Relaxed crystal structures

Sn2GeF8 (C2/m), relaxed in r2SCAN+rVV10:
{"group": "C2/m", "cell": {"a": 9.406, "b": 7.13, "c": 5.32, "beta": 105.67}, "sites": [["Sn", "4i", 0.355, 0, 0.7097], ["Ge", "2a", 0, 0, 0], ["F", "4i", 0.1148, 0, 0.7795], ["F", "4i", 0.3999, 0, 0.1167], ["F", "8j", 0.1152, 0.1785, 0.1966]]}

Sn2Sb2Te4S (P-3m1), relaxed in r2SCAN+rVV10:
{"group": "P-3m1", "cell": {"a": 4.288, "c": 17.281}, "sites": [["Sn", "2d", "1/3", "2/3", 0.0904], ["Sb", "2c", 0, 0, 0.3161], ["Te", "2d", "1/3", "2/3", 0.4135], ["Te", "2d", "1/3", "2/3", 0.7998], ["S", "1a", 0, 0, 0]]}

Ga2SnBr6 (R3), relaxed in r2SCAN+rVV10:
{"group": "R3", "cell": {"a": 6.791, "c": 21.894}, "sites": [["Ga", "3a", 0, 0, 0], ["Ga", "3a", 0, 0, 0.1084], ["Sn", "3a", 0, 0, 0.3872], ["Br", "9b", 0.006, 0.3321, 0.9609], ["Br", "9b", 0.0085, 0.6747, 0.1472]]}

Sn2Sb2Te4S (P-3m1), relaxed in r2SCAN+rVV10:
{"group": "P-3m1", "cell": {"a": 4.264, "c": 17.77}, "sites": [["Sb", "2d", "1/3", "2/3", 0.0892], ["Sn", "2c", 0, 0, 0.3227], ["Te", "2d", "1/3", "2/3", 0.413], ["Te", "2d", "1/3", "2/3", 0.8146], ["S", "1a", 0, 0, 0]]}
